Relaxed structures from a DFT study of an adlayer of atomic Br on Mo/Si-terminated tetragonal MoSi2(110)

They can include metastable forms and reference structures, such as a clean host or a free molecule. Learned potentials proposed many of the starting structures, and made any amorphous part.

A slab (Br11Mo28Si56), relaxed in rev-vdW-DF2 with the first 42 atoms held:
95
Lattice="12.0174 0 0 -6.0044 10.4182 0 0 0 22.5" pbc="T T F"
Si 10.746 0.245 6
Mo 8.155 0.744 6
Si 5.564 1.243 6
Si 3.021 1.733 6
Mo 0.43 2.232 6
Si 9.857 2.732 6
Si 7.314 3.222 6
Mo 4.723 3.721 6
Si 2.132 4.22 6
Si -0.411 4.71 6
Mo -3.002 5.209 6
Si 6.424 5.708 6
Si 3.881 6.198 6
Mo 1.29 6.697 6
Si -1.301 7.197 6
Si -3.844 7.686 6
Mo 5.583 8.186 6
Si 2.992 8.685 6
Si 0.449 9.175 6
Mo -2.142 9.674 6
Si -4.733 10.173 6
Mo 0 0 8.274
Si 9.426 0.499 8.274
Si 6.884 0.989 8.274
Mo 4.293 1.488 8.274
Si 1.702 1.988 8.274
Si -0.841 2.477 8.274
Mo 8.585 2.977 8.274
Si 5.994 3.476 8.274
Si 3.451 3.966 8.274
Mo 0.86 4.465 8.274
Si -1.731 4.964 8.274
Si 7.744 5.454 8.274
Mo 5.153 5.953 8.274
Si 2.562 6.452 8.274
Si 0.019 6.942 8.274
Mo -2.572 7.441 8.274
Si 6.854 7.941 8.274
Si 4.312 8.431 8.274
Mo 1.721 8.93 8.274
Si -0.871 9.429 8.274
Si -3.413 9.919 8.274
Mo 8.161 0.746 10.521
Si 3.077 1.775 10.507
Si 2.076 4.18 10.508
Mo 9.009 5.207 10.521
Si 3.89 6.249 10.549
Mo 1.272 6.683 10.484
Si -1.28 7.199 10.531
Si -3.768 7.685 10.497
Mo 5.583 8.186 10.518
Si 2.917 8.686 10.496
Si 0.428 9.173 10.53
Mo -2.124 9.689 10.484
Si -4.742 10.122 10.548
Si 10.734 0.229 10.589
Si 5.583 1.239 10.598
Mo 0.432 2.235 10.589
Si 9.846 2.721 10.575
Si 7.325 3.232 10.575
Mo 4.721 3.719 10.589
Si -0.43 4.715 10.597
Si 6.436 5.725 10.589
Si 1.87 1.238 12.479
Si 3.285 4.71 12.483
Si 7.066 8.046 12.563
Si 4.101 8.326 12.563
Si 0.051 6.944 12.732
Mo -2.542 7.46 12.741
Mo 1.692 8.912 12.74
Si -0.901 9.427 12.732
Mo 4.315 1.405 12.815
Mo 8.586 2.977 12.786
Mo 0.838 4.549 12.814
Mo 5.245 6.083 12.828
Mo 5.921 10.288 12.828
Si 9.401 0.508 12.884
Si 6.88 0.958 12.89
Si -0.863 2.554 12.869
Si 6.018 3.399 12.869
Si -1.726 4.995 12.889
Si 7.769 5.446 12.884
Si 2.371 6.611 13.69
Si -3.219 9.759 13.692
Br 2.577 2.978 14.347
Br 5.584 8.186 14.708
Br -0.324 1.389 14.992
Br 5.479 4.564 14.992
Br -3.409 6.518 15.107
Br 2.558 9.852 15.107
Br 5.499 1.03 15.164
Br -0.345 4.924 15.164
Br 8.587 2.976 15.356
Br 2.695 6.448 15.949
Br -3.544 9.923 15.95

A slab (Br11Mo28Si56), relaxed in rev-vdW-DF2 with the first 42 atoms held:
95
Lattice="12.0174 0 0 -6.0044 10.4182 0 0 0 22.5" pbc="T T F"
Si 10.746 0.245 6
Mo 8.155 0.744 6
Si 5.564 1.243 6
Si 3.021 1.733 6
Mo 0.43 2.232 6
Si 9.857 2.732 6
Si 7.314 3.222 6
Mo 4.723 3.721 6
Si 2.132 4.22 6
Si -0.411 4.71 6
Mo -3.002 5.209 6
Si 6.424 5.708 6
Si 3.881 6.198 6
Mo 1.29 6.697 6
Si -1.301 7.197 6
Si -3.844 7.686 6
Mo 5.583 8.186 6
Si 2.992 8.685 6
Si 0.449 9.175 6
Mo -2.142 9.674 6
Si -4.733 10.173 6
Mo 0 0 8.274
Si 9.426 0.499 8.274
Si 6.884 0.989 8.274
Mo 4.293 1.488 8.274
Si 1.702 1.988 8.274
Si -0.841 2.477 8.274
Mo 8.585 2.977 8.274
Si 5.994 3.476 8.274
Si 3.451 3.966 8.274
Mo 0.86 4.465 8.274
Si -1.731 4.964 8.274
Si 7.744 5.454 8.274
Mo 5.153 5.953 8.274
Si 2.562 6.452 8.274
Si 0.019 6.942 8.274
Mo -2.572 7.441 8.274
Si 6.854 7.941 8.274
Si 4.312 8.431 8.274
Mo 1.721 8.93 8.274
Si -0.871 9.429 8.274
Si -3.413 9.919 8.274
Mo 8.152 0.736 10.544
Si 5.566 1.237 10.548
Si 3.033 1.743 10.525
Mo 0.435 2.247 10.528
Si 9.859 2.739 10.548
Mo 4.735 3.716 10.513
Mo 9.007 5.219 10.545
Si 6.423 5.714 10.547
Si 3.88 6.188 10.541
Mo 1.29 6.673 10.521
Mo 5.584 8.198 10.53
Mo -2.143 9.675 10.532
Si 10.765 0.242 10.561
Si 7.315 3.226 10.558
Si 2.151 4.225 10.567
Si -0.421 4.701 10.556
Si -1.329 7.188 10.552
Si -3.835 7.697 10.564
Si 2.973 8.686 10.565
Si 0.462 9.158 10.571
Si -4.748 10.184 10.577
Si 9.473 0.541 12.723
Mo 4.3 1.489 12.745
Si 1.755 1.999 12.707
Mo 8.602 2.991 12.737
Mo 5.138 5.941 12.731
Si -0.006 6.929 12.684
Si 4.267 8.395 12.725
Si 5.973 3.485 12.806
Mo -2.57 7.464 12.822
Si 6.852 7.894 12.815
Mo 1.729 8.879 12.83
Si -0.831 9.469 12.822
Si -3.434 9.934 12.759
Mo -0.018 0.035 12.879
Si 6.867 1.077 12.86
Si -0.856 2.533 12.853
Si 3.511 3.933 12.934
Mo 0.874 4.45 12.851
Si -1.713 4.953 12.915
Si 7.68 5.391 12.874
Si 2.589 6.378 12.853
Br 7.528 0.033 14.965
Br -3.62 6.303 14.991
Br 2.189 7.4 15.045
Br -1.478 8.593 15.028
Br 6.34 8.928 15.026
Br -0.466 1.532 15.07
Br 2.346 3.928 15.073
Br -0.573 4.993 15.107
Br 4.449 1.483 15.332
Br 8.382 3.075 15.324
Br 5.183 5.714 15.334

A slab (Br11Mo28Si56), relaxed in rev-vdW-DF2 with the first 42 atoms held:
95
Lattice="12.0174 0 0 -6.0044 10.4182 0 0 0 22.5" pbc="T T F"
Si 10.746 0.245 6
Mo 8.155 0.744 6
Si 5.564 1.243 6
Si 3.021 1.733 6
Mo 0.43 2.232 6
Si 9.857 2.732 6
Si 7.314 3.222 6
Mo 4.723 3.721 6
Si 2.132 4.22 6
Si -0.411 4.71 6
Mo -3.002 5.209 6
Si 6.424 5.708 6
Si 3.881 6.198 6
Mo 1.29 6.697 6
Si -1.301 7.197 6
Si -3.844 7.686 6
Mo 5.583 8.186 6
Si 2.992 8.685 6
Si 0.449 9.175 6
Mo -2.142 9.674 6
Si -4.733 10.173 6
Mo 0 0 8.274
Si 9.426 0.499 8.274
Si 6.884 0.989 8.274
Mo 4.293 1.488 8.274
Si 1.702 1.988 8.274
Si -0.841 2.477 8.274
Mo 8.585 2.977 8.274
Si 5.994 3.476 8.274
Si 3.451 3.966 8.274
Mo 0.86 4.465 8.274
Si -1.731 4.964 8.274
Si 7.744 5.454 8.274
Mo 5.153 5.953 8.274
Si 2.562 6.452 8.274
Si 0.019 6.942 8.274
Mo -2.572 7.441 8.274
Si 6.854 7.941 8.274
Si 4.312 8.431 8.274
Mo 1.721 8.93 8.274
Si -0.871 9.429 8.274
Si -3.413 9.919 8.274
Mo 8.162 0.74 10.52
Si 3.085 1.794 10.497
Si 2.076 4.197 10.532
Mo 9.005 5.201 10.509
Mo 1.273 6.688 10.48
Si -1.287 7.201 10.518
Si -3.781 7.679 10.498
Mo 5.57 8.183 10.515
Si 2.944 8.676 10.48
Mo -2.135 9.692 10.497
Si -4.758 10.093 10.527
Si 10.729 0.232 10.595
Si 5.582 1.226 10.623
Mo 0.437 2.232 10.58
Si 9.855 2.724 10.562
Si 7.324 3.235 10.565
Mo 4.727 3.716 10.603
Si -0.427 4.712 10.597
Si 6.433 5.73 10.589
Si 3.877 6.231 10.565
Si 0.432 9.171 10.553
Si 1.93 1.087 12.418
Si 3.315 4.599 12.539
Si 7.056 8.034 12.571
Si 4.063 8.339 12.606
Si 0.014 6.919 12.705
Mo -2.558 7.433 12.706
Mo 1.66 8.929 12.745
Si 9.37 0.474 12.819
Si -0.852 2.526 12.848
Mo 8.6 2.969 12.764
Mo 0.838 4.56 12.823
Mo 5.223 6.084 12.813
Si -0.9 9.386 12.813
Mo 5.909 10.281 12.821
Si 6.922 0.935 12.879
Mo 4.339 1.39 12.862
Si 6.056 3.406 12.881
Si -1.731 4.977 12.865
Si 7.766 5.451 12.892
Si 2.475 6.58 13.645
Si -3.165 9.71 13.755
Br 2.577 3.013 14.356
Br 5.546 8.221 14.73
Br -0.326 1.366 14.981
Br 5.53 4.606 14.974
Br -3.402 6.471 15.094
Br 0.475 8.724 15.125
Br 5.415 1.305 15.238
Br -0.308 4.878 15.18
Br 8.611 2.849 15.334
Br 2.805 6.42 15.917
Br -3.513 9.873 15.995

A slab (Br12Mo28Si56), relaxed in rev-vdW-DF2 with the first 42 atoms held:
96
Lattice="12.0174 0 0 -6.0044 10.4182 0 0 0 22.5" pbc="T T F"
Si 10.746 0.245 6
Mo 8.155 0.744 6
Si 5.564 1.243 6
Si 3.021 1.733 6
Mo 0.43 2.232 6
Si 9.857 2.732 6
Si 7.314 3.222 6
Mo 4.723 3.721 6
Si 2.132 4.22 6
Si -0.411 4.71 6
Mo -3.002 5.209 6
Si 6.424 5.708 6
Si 3.881 6.198 6
Mo 1.29 6.697 6
Si -1.301 7.197 6
Si -3.844 7.686 6
Mo 5.583 8.186 6
Si 2.992 8.685 6
Si 0.449 9.175 6
Mo -2.142 9.674 6
Si -4.733 10.173 6
Mo 0 0 8.274
Si 9.426 0.499 8.274
Si 6.884 0.989 8.274
Mo 4.293 1.488 8.274
Si 1.702 1.988 8.274
Si -0.841 2.477 8.274
Mo 8.585 2.977 8.274
Si 5.994 3.476 8.274
Si 3.451 3.966 8.274
Mo 0.86 4.465 8.274
Si -1.731 4.964 8.274
Si 7.744 5.454 8.274
Mo 5.153 5.953 8.274
Si 2.562 6.452 8.274
Si 0.019 6.942 8.274
Mo -2.572 7.441 8.274
Si 6.854 7.941 8.274
Si 4.312 8.431 8.274
Mo 1.721 8.93 8.274
Si -0.871 9.429 8.274
Si -3.413 9.919 8.274
Si 3.084 1.791 10.488
Si 2.078 4.201 10.53
Mo 9.01 5.2 10.506
Mo 1.274 6.694 10.49
Si -1.282 7.206 10.509
Si -3.786 7.681 10.478
Mo 5.576 8.177 10.511
Si 2.918 8.681 10.5
Mo -2.132 9.696 10.477
Si -4.747 10.098 10.533
Si 10.743 0.225 10.577
Mo 8.165 0.732 10.55
Si 5.584 1.234 10.616
Mo 0.436 2.239 10.59
Si 9.854 2.725 10.571
Si 7.328 3.232 10.571
Mo 4.725 3.718 10.591
Si -0.422 4.716 10.596
Si 6.435 5.721 10.582
Si 3.877 6.229 10.561
Si 0.437 9.179 10.569
Si 1.903 1.17 12.423
Si 3.322 4.597 12.532
Si 7.058 8.004 12.567
Si 4.095 8.335 12.557
Si 0.012 6.921 12.73
Mo -2.563 7.449 12.661
Si -0.947 9.415 12.747
Mo 4.32 1.402 12.834
Mo 8.601 2.993 12.774
Mo 0.845 4.573 12.833
Si -1.736 4.994 12.833
Mo 5.223 6.075 12.809
Mo 5.936 10.264 12.8
Si 9.458 0.551 12.867
Si 6.867 0.971 12.933
Si -0.839 2.561 12.885
Si 6.051 3.418 12.871
Si 7.763 5.464 12.886
Mo 1.657 8.922 12.876
Si 2.513 6.566 13.681
Si -3.226 9.748 13.684
Br 2.641 3.002 14.355
Br 5.692 8.159 14.703
Br -0.227 1.399 14.954
Br 5.534 4.585 14.979
Br 2.839 10.039 15.042
Br -3.324 6.48 15.082
Br 0.072 8.364 15.053
Br 5.52 1.21 15.188
Br -0.212 4.806 15.226
Br 8.642 3.006 15.345
Br -3.495 9.904 15.946
Br 2.842 6.451 15.954

A slab (Br12Mo28Si56), relaxed in rev-vdW-DF2 with the first 42 atoms held:
96
Lattice="12.0174 0 0 -6.0044 10.4182 0 0 0 22.5" pbc="T T F"
Si 10.746 0.245 6
Mo 8.155 0.744 6
Si 5.564 1.243 6
Si 3.021 1.733 6
Mo 0.43 2.232 6
Si 9.857 2.732 6
Si 7.314 3.222 6
Mo 4.723 3.721 6
Si 2.132 4.22 6
Si -0.411 4.71 6
Mo -3.002 5.209 6
Si 6.424 5.708 6
Si 3.881 6.198 6
Mo 1.29 6.697 6
Si -1.301 7.197 6
Si -3.844 7.686 6
Mo 5.583 8.186 6
Si 2.992 8.685 6
Si 0.449 9.175 6
Mo -2.142 9.674 6
Si -4.733 10.173 6
Mo 0 0 8.274
Si 9.426 0.499 8.274
Si 6.884 0.989 8.274
Mo 4.293 1.488 8.274
Si 1.702 1.988 8.274
Si -0.841 2.477 8.274
Mo 8.585 2.977 8.274
Si 5.994 3.476 8.274
Si 3.451 3.966 8.274
Mo 0.86 4.465 8.274
Si -1.731 4.964 8.274
Si 7.744 5.454 8.274
Mo 5.153 5.953 8.274
Si 2.562 6.452 8.274
Si 0.019 6.942 8.274
Mo -2.572 7.441 8.274
Si 6.854 7.941 8.274
Si 4.312 8.431 8.274
Mo 1.721 8.93 8.274
Si -0.871 9.429 8.274
Si -3.413 9.919 8.274
Si 10.739 0.238 10.544
Mo 8.16 0.714 10.531
Mo 0.424 2.247 10.495
Si 9.859 2.711 10.543
Si 7.321 3.201 10.544
Mo 4.726 3.695 10.549
Si 2.119 4.243 10.531
Si -0.411 4.718 10.534
Mo 9.013 5.205 10.542
Mo 1.268 6.699 10.501
Mo 5.596 8.185 10.543
Si 0.469 9.169 10.534
Mo -2.154 9.716 10.511
Si -4.738 10.194 10.54
Si 5.577 1.246 10.568
Si 3.006 1.745 10.561
Si 6.4 5.715 10.558
Si 3.876 6.192 10.649
Si -1.311 7.215 10.568
Si -3.823 7.684 10.56
Si 2.96 8.645 10.568
Si -0.847 9.444 12.636
Mo -0.003 0.061 12.724
Mo 8.599 2.897 12.734
Si 3.372 4.082 12.684
Mo 0.818 4.453 12.742
Si 7.715 5.369 12.731
Si 4.247 8.393 12.696
Si -0.824 2.481 12.764
Si 6.057 3.369 12.842
Si -1.717 4.885 12.787
Mo 5.237 5.933 12.848
Si 0.025 6.877 12.792
Mo -2.578 7.518 12.787
Si 6.934 8.018 12.783
Si -3.466 10.019 12.843
Si 9.472 0.491 12.887
Si 6.906 0.941 12.94
Mo 4.291 1.49 12.851
Si 1.675 2.022 12.884
Mo 1.687 8.87 12.865
Si 2.657 6.36 13.538
Br -2.815 5.907 14.876
Br 5.91 7.511 14.93
Br 5.604 4.323 14.993
Br 0.273 7.938 15.015
Br -2.941 9.081 15.021
Br 2.888 9.817 15.038
Br 5.771 0.961 15.111
Br 2.851 2.181 15.051
Br -0.003 0.409 15.303
Br 8.83 2.748 15.296
Br 0.196 4.237 15.262
Br 2.947 6.224 15.841

A slab (Br12Mo28Si56), relaxed in rev-vdW-DF2 with the first 42 atoms held:
96
Lattice="12.0174 0 0 -6.0044 10.4182 0 0 0 22.5" pbc="T T F"
Si 10.746 0.245 6
Mo 8.155 0.744 6
Si 5.564 1.243 6
Si 3.021 1.733 6
Mo 0.43 2.232 6
Si 9.857 2.732 6
Si 7.314 3.222 6
Mo 4.723 3.721 6
Si 2.132 4.22 6
Si -0.411 4.71 6
Mo -3.002 5.209 6
Si 6.424 5.708 6
Si 3.881 6.198 6
Mo 1.29 6.697 6
Si -1.301 7.197 6
Si -3.844 7.686 6
Mo 5.583 8.186 6
Si 2.992 8.685 6
Si 0.449 9.175 6
Mo -2.142 9.674 6
Si -4.733 10.173 6
Mo 0 0 8.274
Si 9.426 0.499 8.274
Si 6.884 0.989 8.274
Mo 4.293 1.488 8.274
Si 1.702 1.988 8.274
Si -0.841 2.477 8.274
Mo 8.585 2.977 8.274
Si 5.994 3.476 8.274
Si 3.451 3.966 8.274
Mo 0.86 4.465 8.274
Si -1.731 4.964 8.274
Si 7.744 5.454 8.274
Mo 5.153 5.953 8.274
Si 2.562 6.452 8.274
Si 0.019 6.942 8.274
Mo -2.572 7.441 8.274
Si 6.854 7.941 8.274
Si 4.312 8.431 8.274
Mo 1.721 8.93 8.274
Si -0.871 9.429 8.274
Si -3.413 9.919 8.274
Si 10.742 0.254 10.545
Mo 8.16 0.735 10.525
Mo 0.411 2.239 10.534
Mo 4.703 3.708 10.482
Si -0.369 4.716 10.508
Si 6.385 5.704 10.51
Si 3.879 6.189 10.543
Mo 1.296 6.69 10.526
Mo 5.583 8.185 10.504
Si 3.002 8.677 10.547
Si 0.455 9.174 10.542
Mo -2.14 9.668 10.548
Si -4.747 10.177 10.53
Si 5.549 1.265 10.551
Si 3.014 1.729 10.596
Si 9.825 2.736 10.561
Si 7.285 3.215 10.614
Si 2.129 4.202 10.57
Mo -3.005 5.263 10.563
Si -1.281 7.219 10.579
Si -3.849 7.689 10.591
Si -1.616 4.963 12.615
Si 6.838 1.015 12.685
Si 3.573 3.946 12.718
Si 7.523 5.327 12.676
Mo 5.157 5.985 12.746
Mo 1.742 8.906 12.708
Si -3.473 9.952 12.714
Mo 5.993 10.407 12.742
Si -0.909 2.428 12.829
Mo 8.573 3.024 12.777
Mo 0.869 4.445 12.814
Si 2.612 6.474 12.831
Si 4.331 8.417 12.789
Si 9.447 0.417 12.857
Mo 4.278 1.436 12.88
Si 1.698 1.976 12.948
Mo -2.554 7.476 12.946
Si 6.852 7.984 12.856
Si -0.814 9.354 12.851
Si 0.054 6.946 12.957
Si 5.912 3.41 13.541
Br 8.714 4.821 14.775
Br 8.684 1.478 14.927
Br -0.33 3.375 15.02
Br 2.128 5.382 14.984
Br -0.837 10.388 15.037
Br 2.724 1.929 15.123
Br -3.874 8.169 15.108
Br -0.888 7.041 15.168
Br 5.218 6.571 15.272
Br 2.204 8.729 15.277
Br 5.735 10.381 15.314
Br 5.942 3.303 15.864

A slab (Br12Mo28Si56), relaxed in rev-vdW-DF2 with the first 42 atoms held:
96
Lattice="12.0174 0 0 -6.0044 10.4182 0 0 0 22.5" pbc="T T F"
Si 10.746 0.245 6
Mo 8.155 0.744 6
Si 5.564 1.243 6
Si 3.021 1.733 6
Mo 0.43 2.232 6
Si 9.857 2.732 6
Si 7.314 3.222 6
Mo 4.723 3.721 6
Si 2.132 4.22 6
Si -0.411 4.71 6
Mo -3.002 5.209 6
Si 6.424 5.708 6
Si 3.881 6.198 6
Mo 1.29 6.697 6
Si -1.301 7.197 6
Si -3.844 7.686 6
Mo 5.583 8.186 6
Si 2.992 8.685 6
Si 0.449 9.175 6
Mo -2.142 9.674 6
Si -4.733 10.173 6
Mo 0 0 8.274
Si 9.426 0.499 8.274
Si 6.884 0.989 8.274
Mo 4.293 1.488 8.274
Si 1.702 1.988 8.274
Si -0.841 2.477 8.274
Mo 8.585 2.977 8.274
Si 5.994 3.476 8.274
Si 3.451 3.966 8.274
Mo 0.86 4.465 8.274
Si -1.731 4.964 8.274
Si 7.744 5.454 8.274
Mo 5.153 5.953 8.274
Si 2.562 6.452 8.274
Si 0.019 6.942 8.274
Mo -2.572 7.441 8.274
Si 6.854 7.941 8.274
Si 4.312 8.431 8.274
Mo 1.721 8.93 8.274
Si -0.871 9.429 8.274
Si -3.413 9.919 8.274
Mo 8.165 0.736 10.53
Mo 4.707 3.697 10.473
Si -0.35 4.722 10.494
Mo -3.007 5.221 10.53
Si 6.371 5.7 10.478
Si 3.866 6.192 10.522
Mo 1.305 6.697 10.49
Mo 5.585 8.189 10.49
Si 10.745 0.259 10.555
Si 5.551 1.252 10.553
Si 3.019 1.722 10.62
Mo 0.416 2.248 10.55
Si 9.835 2.747 10.569
Si 7.284 3.212 10.616
Si 2.14 4.208 10.578
Si -1.28 7.21 10.614
Si -3.837 7.678 10.569
Si 3 8.683 10.561
Si 0.461 9.159 10.559
Mo -2.137 9.683 10.579
Si -4.739 10.174 10.553
Si -1.534 5.063 12.565
Si 7.503 5.331 12.586
Si 6.851 1.066 12.69
Si 3.593 3.934 12.736
Mo 5.137 5.966 12.701
Si 2.534 6.471 12.737
Si -0.896 2.449 12.848
Mo 8.595 3.061 12.786
Mo -2.647 7.367 12.8
Si 6.822 7.961 12.762
Si 4.342 8.418 12.789
Mo 1.768 8.918 12.762
Si -0.787 9.189 12.802
Si -3.492 9.946 12.846
Mo 5.989 10.405 12.758
Si 9.446 0.45 12.884
Mo 4.285 1.464 12.897
Mo 0.915 4.473 12.86
Si 1.707 1.994 12.954
Si -0.008 6.94 13.538
Si 5.937 3.446 13.55
Br 8.859 5.218 14.679
Br 5.388 0.017 14.954
Br 8.763 1.592 14.987
Br -0.297 3.391 15.025
Br 2.431 5.181 14.993
Br -3.247 8.648 15.028
Br 2.813 1.878 15.149
Br 5.554 6.763 15.163
Br 2.529 8.723 15.245
Br 5.852 10.354 15.313
Br -0.342 6.942 15.828
Br 6.03 3.424 15.864

A slab (Br13Mo28Si56), relaxed in rev-vdW-DF2 with the first 42 atoms held:
97
Lattice="12.0174 0 0 -6.0044 10.4182 0 0 0 22.5" pbc="T T F"
Si 10.746 0.245 6
Mo 8.155 0.744 6
Si 5.564 1.243 6
Si 3.021 1.733 6
Mo 0.43 2.232 6
Si 9.857 2.732 6
Si 7.314 3.222 6
Mo 4.723 3.721 6
Si 2.132 4.22 6
Si -0.411 4.71 6
Mo -3.002 5.209 6
Si 6.424 5.708 6
Si 3.881 6.198 6
Mo 1.29 6.697 6
Si -1.301 7.197 6
Si -3.844 7.686 6
Mo 5.583 8.186 6
Si 2.992 8.685 6
Si 0.449 9.175 6
Mo -2.142 9.674 6
Si -4.733 10.173 6
Mo 0 0 8.274
Si 9.426 0.499 8.274
Si 6.884 0.989 8.274
Mo 4.293 1.488 8.274
Si 1.702 1.988 8.274
Si -0.841 2.477 8.274
Mo 8.585 2.977 8.274
Si 5.994 3.476 8.274
Si 3.451 3.966 8.274
Mo 0.86 4.465 8.274
Si -1.731 4.964 8.274
Si 7.744 5.454 8.274
Mo 5.153 5.953 8.274
Si 2.562 6.452 8.274
Si 0.019 6.942 8.274
Mo -2.572 7.441 8.274
Si 6.854 7.941 8.274
Si 4.312 8.431 8.274
Mo 1.721 8.93 8.274
Si -0.871 9.429 8.274
Si -3.413 9.919 8.274
Mo 8.155 0.744 10.491
Si 3.065 1.692 10.492
Si 9.856 2.712 10.53
Si 7.306 3.219 10.526
Mo 4.736 3.733 10.504
Mo -2.988 5.186 10.518
Mo 1.277 6.72 10.518
Mo 5.569 8.173 10.504
Si 2.999 8.687 10.526
Si 0.45 9.194 10.53
Si -4.777 10.213 10.494
Si 10.727 0.22 10.595
Si 5.583 1.268 10.595
Mo 0.426 2.21 10.578
Si 2.147 4.295 10.569
Si -0.388 4.726 10.562
Si 6.404 5.725 10.577
Si 3.902 6.181 10.578
Si -1.323 7.18 10.562
Si -3.859 7.612 10.57
Mo -2.138 9.696 10.578
Si 2.089 2.551 12.456
Si -3.798 9.358 12.46
Mo 8.574 2.912 12.698
Si 7.713 5.438 12.707
Si 2.593 6.468 12.708
Mo 1.731 8.994 12.698
Si 9.405 0.457 12.836
Si 6.903 1.031 12.841
Mo 4.343 1.61 12.816
Si -0.923 2.34 12.831
Si 6.004 3.467 12.789
Mo 0.826 4.56 12.827
Si -1.712 4.82 12.789
Si 0.001 7.085 12.789
Mo -2.538 7.346 12.827
Si 4.301 8.438 12.789
Si -0.789 9.566 12.831
Mo 5.962 10.296 12.817
Mo 5.153 5.953 12.938
Si 3.459 4.088 13.672
Si 6.847 7.818 13.671
Br 2.148 0.743 14.304
Br -0.013 3.099 14.894
Br -2.45 5.707 14.937
Br 0.738 6.198 14.938
Br -1.697 8.806 14.894
Br 6.188 4.716 15.049
Br 4.119 7.189 15.049
Br 10.963 0.031 15.218
Br 5.352 1.455 15.215
Br 8.64 2.573 15.284
Br 1.669 9.332 15.284
Br 7.243 7.962 15.95
Br 3.064 3.942 15.951

A slab (Br13Mo28Si56), relaxed in rev-vdW-DF2 with the first 42 atoms held:
97
Lattice="12.0174 0 0 -6.0044 10.4182 0 0 0 22.5" pbc="T T F"
Si 10.746 0.245 6
Mo 8.155 0.744 6
Si 5.564 1.243 6
Si 3.021 1.733 6
Mo 0.43 2.232 6
Si 9.857 2.732 6
Si 7.314 3.222 6
Mo 4.723 3.721 6
Si 2.132 4.22 6
Si -0.411 4.71 6
Mo -3.002 5.209 6
Si 6.424 5.708 6
Si 3.881 6.198 6
Mo 1.29 6.697 6
Si -1.301 7.197 6
Si -3.844 7.686 6
Mo 5.583 8.186 6
Si 2.992 8.685 6
Si 0.449 9.175 6
Mo -2.142 9.674 6
Si -4.733 10.173 6
Mo 0 0 8.274
Si 9.426 0.499 8.274
Si 6.884 0.989 8.274
Mo 4.293 1.488 8.274
Si 1.702 1.988 8.274
Si -0.841 2.477 8.274
Mo 8.585 2.977 8.274
Si 5.994 3.476 8.274
Si 3.451 3.966 8.274
Mo 0.86 4.465 8.274
Si -1.731 4.964 8.274
Si 7.744 5.454 8.274
Mo 5.153 5.953 8.274
Si 2.562 6.452 8.274
Si 0.019 6.942 8.274
Mo -2.572 7.441 8.274
Si 6.854 7.941 8.274
Si 4.312 8.431 8.274
Mo 1.721 8.93 8.274
Si -0.871 9.429 8.274
Si -3.413 9.919 8.274
Mo 8.136 0.728 10.535
Mo 0.409 2.242 10.509
Si 9.848 2.748 10.523
Mo 4.732 3.709 10.517
Mo 9.006 5.221 10.517
Si 6.434 5.707 10.55
Si 3.89 6.181 10.523
Mo 1.312 6.687 10.509
Mo 5.602 8.201 10.535
Si 0.505 9.147 10.475
Mo -2.142 9.674 10.521
Si -4.788 10.2 10.475
Si 10.727 0.241 10.612
Si 5.542 1.242 10.552
Si 2.999 1.759 10.607
Si 7.304 3.223 10.55
Si 2.116 4.194 10.58
Si -0.395 4.735 10.579
Si -1.278 7.17 10.607
Si -3.822 7.688 10.552
Si 3.011 8.689 10.612
Si -0.703 9.268 12.547
Si -3.581 10.08 12.547
Si -0.848 2.492 12.725
Mo 8.58 3.006 12.712
Mo 5.158 5.923 12.711
Si 2.568 6.437 12.723
Si 6.858 1.068 12.818
Mo 4.273 1.408 12.76
Si 3.415 3.93 12.757
Si -1.694 5.001 12.754
Mo -2.552 7.521 12.76
Si 6.88 7.861 12.818
Mo 11.969 0.02 12.884
Si 9.405 0.538 12.9
Si 6.007 3.492 12.872
Mo 0.86 4.465 12.91
Si 7.73 5.436 12.872
Si 4.333 8.39 12.899
Mo 1.768 8.908 12.884
Si 1.717 1.954 13.506
Si 0.004 6.975 13.508
Br -2.142 9.674 14.607
Br 7.024 0.038 14.983
Br 4.959 2.637 14.992
Br -0.621 3.929 15.025
Br 2.34 5 15.028
Br -3.238 6.288 14.99
Br 6.714 8.889 14.983
Br 10.568 0.694 15.089
Br 3.169 8.231 15.088
Br 8.271 3.087 15.296
Br 5.466 5.839 15.296
Br 1.849 1.735 15.844
Br -0.13 7.196 15.848
